Relaxed structures from a DFT study of CHCHCHCCO adsorbed on Cu(111)

They can include metastable forms and reference structures, such as a clean host or a free molecule. Learned potentials proposed many of the starting structures, and made any amorphous part.

A slab (C5Cu64H3O), relaxed in rev-vdW-DF2 with the first 32 atoms held:
73
Lattice="10.2041 0 0 -5.102 8.837 0 0 0 22.5" pbc="T T F"
Cu 1.276 0.736 6
Cu 3.826 0.736 6
Cu 6.378 0.736 6
Cu 8.929 0.736 6
Cu 0 2.946 6
Cu 2.551 2.946 6
Cu 5.102 2.946 6
Cu 7.653 2.946 6
Cu -1.276 5.155 6
Cu 1.275 5.155 6
Cu 3.826 5.155 6
Cu 6.378 5.155 6
Cu -2.551 7.364 6
Cu 0 7.364 6
Cu 2.551 7.364 6
Cu 5.102 7.364 6
Cu 0 0 8.083
Cu 2.551 0 8.083
Cu 5.102 0 8.083
Cu 7.653 0 8.083
Cu -1.276 2.209 8.083
Cu 1.275 2.209 8.083
Cu 3.826 2.209 8.083
Cu 6.378 2.209 8.083
Cu -2.551 4.418 8.083
Cu 0 4.418 8.083
Cu 2.551 4.418 8.083
Cu 5.102 4.418 8.083
Cu -3.827 6.628 8.083
Cu -1.276 6.628 8.083
Cu 1.276 6.628 8.083
Cu 3.826 6.628 8.083
Cu 2.514 1.499 10.136
Cu 1.255 3.702 10.127
Cu -2.585 5.902 10.149
Cu -0.019 5.908 10.132
Cu 5.076 5.904 10.139
Cu -3.853 8.127 10.14
Cu -1.304 8.12 10.137
Cu 1.24 8.118 10.128
Cu -0.061 1.483 10.185
Cu 5.08 1.488 10.181
Cu 7.605 1.495 10.199
Cu -1.315 3.695 10.156
Cu 3.823 3.68 10.173
Cu 6.349 3.687 10.16
Cu 2.523 5.933 10.154
Cu 3.789 8.142 10.152
Cu 3.725 0.74 12.194
Cu 1.236 0.763 12.206
Cu -0.001 2.999 12.188
Cu 2.516 2.972 12.207
Cu 7.673 3.063 12.237
Cu -1.283 5.221 12.181
Cu 1.248 5.181 12.191
Cu 3.775 5.188 12.177
Cu 6.337 5.214 12.208
Cu -2.608 7.391 12.212
Cu -0.089 7.355 12.185
Cu 2.513 7.393 12.223
Cu 5.074 7.394 12.18
Cu 6.224 0.659 12.252
Cu 8.906 0.781 12.324
Cu 5.076 2.906 12.324
C 7.429 0.139 13.712
C 6.372 3.175 13.889
H 2.474 8.023 14.262
C 7.977 1.222 14.436
C 7.613 2.6 14.389
C 5.78 4.194 14.521
H 8.212 3.251 15.035
H 8.713 1.001 15.223
O 5.185 4.933 15.218

A slab (C5Cu64H3O), relaxed in rev-vdW-DF2 with the first 32 atoms held:
73
Lattice="10.2041 0 0 -5.102 8.837 0 0 0 22.5" pbc="T T F"
Cu 1.276 0.736 6
Cu 3.826 0.736 6
Cu 6.378 0.736 6
Cu 8.929 0.736 6
Cu 0 2.946 6
Cu 2.551 2.946 6
Cu 5.102 2.946 6
Cu 7.653 2.946 6
Cu -1.276 5.155 6
Cu 1.275 5.155 6
Cu 3.826 5.155 6
Cu 6.378 5.155 6
Cu -2.551 7.364 6
Cu 0 7.364 6
Cu 2.551 7.364 6
Cu 5.102 7.364 6
Cu 0 0 8.083
Cu 2.551 0 8.083
Cu 5.102 0 8.083
Cu 7.653 0 8.083
Cu -1.276 2.209 8.083
Cu 1.275 2.209 8.083
Cu 3.826 2.209 8.083
Cu 6.378 2.209 8.083
Cu -2.551 4.418 8.083
Cu 0 4.418 8.083
Cu 2.551 4.418 8.083
Cu 5.102 4.418 8.083
Cu -3.827 6.628 8.083
Cu -1.276 6.628 8.083
Cu 1.276 6.628 8.083
Cu 3.826 6.628 8.083
Cu -0.021 1.49 10.124
Cu 2.524 1.495 10.139
Cu 5.078 1.496 10.145
Cu 3.806 3.707 10.137
Cu 5.063 5.908 10.13
Cu -3.865 8.115 10.132
Cu -1.299 8.111 10.149
Cu 1.246 8.116 10.141
Cu 7.633 1.512 10.157
Cu -1.284 3.702 10.201
Cu 1.237 3.699 10.183
Cu 6.383 3.689 10.182
Cu -2.564 5.9 10.157
Cu -0.029 5.898 10.165
Cu 2.492 5.891 10.172
Cu 3.792 8.14 10.152
Cu 1.286 0.729 12.188
Cu 3.806 0.764 12.211
Cu 6.328 0.768 12.186
Cu 8.88 0.763 12.221
Cu 2.569 2.954 12.195
Cu 5.06 2.977 12.208
Cu 3.777 5.182 12.207
Cu 6.3 5.204 12.192
Cu -1.373 5.272 12.248
Cu -2.625 7.429 12.187
Cu -0.034 7.429 12.199
Cu 2.521 7.394 12.177
Cu 5.049 7.393 12.193
Cu 0.078 2.874 12.255
Cu 7.594 2.983 12.329
Cu 1.21 5.133 12.319
C -1.116 2.323 13.71
C -0.089 5.341 13.919
H 8.957 1.365 14.255
C -1.704 3.394 14.422
C -1.337 4.773 14.393
C 0.502 6.36 14.547
H -1.949 5.421 15.029
H 7.75 3.161 15.191
O 1.106 7.108 15.225

A slab (C5Cu64H3O), relaxed in rev-vdW-DF2 with the first 32 atoms held:
73
Lattice="10.2041 0 0 -5.102 8.837 0 0 0 22.5" pbc="T T F"
Cu 1.276 0.736 6
Cu 3.826 0.736 6
Cu 6.378 0.736 6
Cu 8.929 0.736 6
Cu 0 2.946 6
Cu 2.551 2.946 6
Cu 5.102 2.946 6
Cu 7.653 2.946 6
Cu -1.276 5.155 6
Cu 1.275 5.155 6
Cu 3.826 5.155 6
Cu 6.378 5.155 6
Cu -2.551 7.364 6
Cu 0 7.364 6
Cu 2.551 7.364 6
Cu 5.102 7.364 6
Cu 0 0 8.083
Cu 2.551 0 8.083
Cu 5.102 0 8.083
Cu 7.653 0 8.083
Cu -1.276 2.209 8.083
Cu 1.275 2.209 8.083
Cu 3.826 2.209 8.083
Cu 6.378 2.209 8.083
Cu -2.551 4.418 8.083
Cu 0 4.418 8.083
Cu 2.551 4.418 8.083
Cu 5.102 4.418 8.083
Cu -3.827 6.628 8.083
Cu -1.276 6.628 8.083
Cu 1.276 6.628 8.083
Cu 3.826 6.628 8.083
Cu 2.518 1.49 10.137
Cu 5.066 1.485 10.145
Cu -1.316 3.702 10.136
Cu 1.243 3.692 10.137
Cu 3.813 3.7 10.124
Cu 6.356 3.695 10.129
Cu -0.039 5.9 10.139
Cu 2.526 5.906 10.138
Cu 1.246 8.12 10.129
Cu -0.027 1.473 10.194
Cu 7.651 1.473 10.173
Cu -2.589 5.939 10.185
Cu 5.08 5.929 10.171
Cu -3.869 8.124 10.208
Cu -1.323 8.113 10.152
Cu 3.815 8.118 10.16
Cu 3.807 0.786 12.21
Cu 6.328 0.755 12.19
Cu -0.062 3.011 12.187
Cu 2.536 3.034 12.165
Cu 5.075 2.966 12.197
Cu 7.611 2.952 12.209
Cu 3.776 5.143 12.182
Cu 6.34 5.128 12.203
Cu -1.326 5.174 12.212
Cu 1.221 5.174 12.202
Cu -0.032 7.361 12.165
Cu 2.466 7.366 12.155
Cu 8.887 0.726 12.318
Cu 1.284 0.894 12.251
Cu -2.637 7.34 12.343
Cu 5.022 7.298 12.296
C -2.644 8.717 13.723
C 4.392 8.228 13.963
H 3.457 0.072 14.174
C 1.474 0.633 14.432
C 0.075 0.472 14.514
C 3.381 7.69 14.642
H 1.846 1.451 15.063
H -0.434 1.177 15.181
O 2.571 7.147 15.293

A slab (C5Cu64H3O), relaxed in rev-vdW-DF2 with the first 32 atoms held:
73
Lattice="10.2041 0 0 -5.102 8.837 0 0 0 22.5" pbc="T T F"
Cu 1.276 0.736 6
Cu 3.826 0.736 6
Cu 6.378 0.736 6
Cu 8.929 0.736 6
Cu 0 2.946 6
Cu 2.551 2.946 6
Cu 5.102 2.946 6
Cu 7.653 2.946 6
Cu -1.276 5.155 6
Cu 1.275 5.155 6
Cu 3.826 5.155 6
Cu 6.378 5.155 6
Cu -2.551 7.364 6
Cu 0 7.364 6
Cu 2.551 7.364 6
Cu 5.102 7.364 6
Cu 0 0 8.083
Cu 2.551 0 8.083
Cu 5.102 0 8.083
Cu 7.653 0 8.083
Cu -1.276 2.209 8.083
Cu 1.275 2.209 8.083
Cu 3.826 2.209 8.083
Cu 6.378 2.209 8.083
Cu -2.551 4.418 8.083
Cu 0 4.418 8.083
Cu 2.551 4.418 8.083
Cu 5.102 4.418 8.083
Cu -3.827 6.628 8.083
Cu -1.276 6.628 8.083
Cu 1.276 6.628 8.083
Cu 3.826 6.628 8.083
Cu -0.039 1.484 10.129
Cu 2.513 1.49 10.14
Cu 5.076 1.49 10.138
Cu 3.8 3.703 10.136
Cu -3.866 8.118 10.133
Cu 7.622 1.519 10.17
Cu -1.301 3.711 10.156
Cu 1.245 3.708 10.151
Cu 6.366 3.709 10.18
Cu -2.563 5.906 10.159
Cu -0.038 5.903 10.163
Cu 2.511 5.909 10.164
Cu 5.1 5.899 10.169
Cu -1.297 8.114 10.155
Cu 1.234 8.107 10.168
Cu 3.772 8.111 10.16
Cu 8.882 0.747 12.202
Cu 1.226 0.76 12.21
Cu 3.775 0.784 12.206
Cu 6.331 0.787 12.18
Cu -0.008 2.916 12.174
Cu 2.528 2.953 12.206
Cu 5.045 2.955 12.169
Cu 3.815 5.16 12.185
Cu -2.631 7.447 12.18
Cu 5.041 7.395 12.205
Cu 7.678 2.97 12.305
Cu 1.263 5.111 12.269
Cu -1.293 5.186 12.274
Cu 6.374 5.239 12.315
Cu -0.104 7.441 12.272
Cu 2.468 7.367 12.266
C 7.578 4.413 13.821
C -0.045 5.94 13.79
C 1.195 6.605 13.913
H 6.66 3.877 14.147
O 1.939 7.039 14.771
C -1.914 4.827 14.972
C -0.714 5.527 14.975
H -2.341 4.575 15.95
H -0.244 5.775 15.935

A slab (C5Cu64H3O), relaxed in rev-vdW-DF2 with the first 32 atoms held:
73
Lattice="10.2041 0 0 -5.102 8.837 0 0 0 22.5" pbc="T T F"
Cu 1.276 0.736 6
Cu 3.826 0.736 6
Cu 6.378 0.736 6
Cu 8.929 0.736 6
Cu 0 2.946 6
Cu 2.551 2.946 6
Cu 5.102 2.946 6
Cu 7.653 2.946 6
Cu -1.276 5.155 6
Cu 1.275 5.155 6
Cu 3.826 5.155 6
Cu 6.378 5.155 6
Cu -2.551 7.364 6
Cu 0 7.364 6
Cu 2.551 7.364 6
Cu 5.102 7.364 6
Cu 0 0 8.083
Cu 2.551 0 8.083
Cu 5.102 0 8.083
Cu 7.653 0 8.083
Cu -1.276 2.209 8.083
Cu 1.275 2.209 8.083
Cu 3.826 2.209 8.083
Cu 6.378 2.209 8.083
Cu -2.551 4.418 8.083
Cu 0 4.418 8.083
Cu 2.551 4.418 8.083
Cu 5.102 4.418 8.083
Cu -3.827 6.628 8.083
Cu -1.276 6.628 8.083
Cu 1.276 6.628 8.083
Cu 3.826 6.628 8.083
Cu 2.528 1.494 10.125
Cu 1.25 3.698 10.126
Cu 3.824 3.681 10.144
Cu 6.374 3.685 10.147
Cu -2.571 5.906 10.145
Cu -0.02 5.899 10.134
Cu 5.074 5.902 10.126
Cu -3.849 8.121 10.138
Cu -1.296 8.115 10.144
Cu 3.791 8.132 10.145
Cu -0.049 1.48 10.168
Cu 5.107 1.467 10.188
Cu 7.611 1.477 10.221
Cu -1.321 3.681 10.169
Cu 2.517 5.935 10.155
Cu 1.238 8.141 10.179
Cu 3.744 0.73 12.18
Cu 1.276 0.759 12.189
Cu -0.009 2.994 12.189
Cu 2.517 2.97 12.187
Cu 5.086 2.951 12.204
Cu -1.309 5.188 12.196
Cu 1.243 5.169 12.186
Cu 3.785 5.176 12.169
Cu 6.337 5.212 12.174
Cu -0.089 7.335 12.19
Cu -2.598 7.378 12.22
Cu 2.476 7.395 12.223
Cu 5.086 7.373 12.167
Cu 8.98 0.756 12.272
Cu 7.652 3.018 12.287
Cu 6.21 0.625 12.594
C 2.703 8.716 13.761
C 6.305 2.341 13.852
C 7.699 2.303 14.325
H 3.025 7.789 14.277
C 8.332 1.03 14.399
C 5.333 2.861 14.598
H 8.072 3.107 14.968
H 9.173 0.94 15.099
O 4.497 3.219 15.343
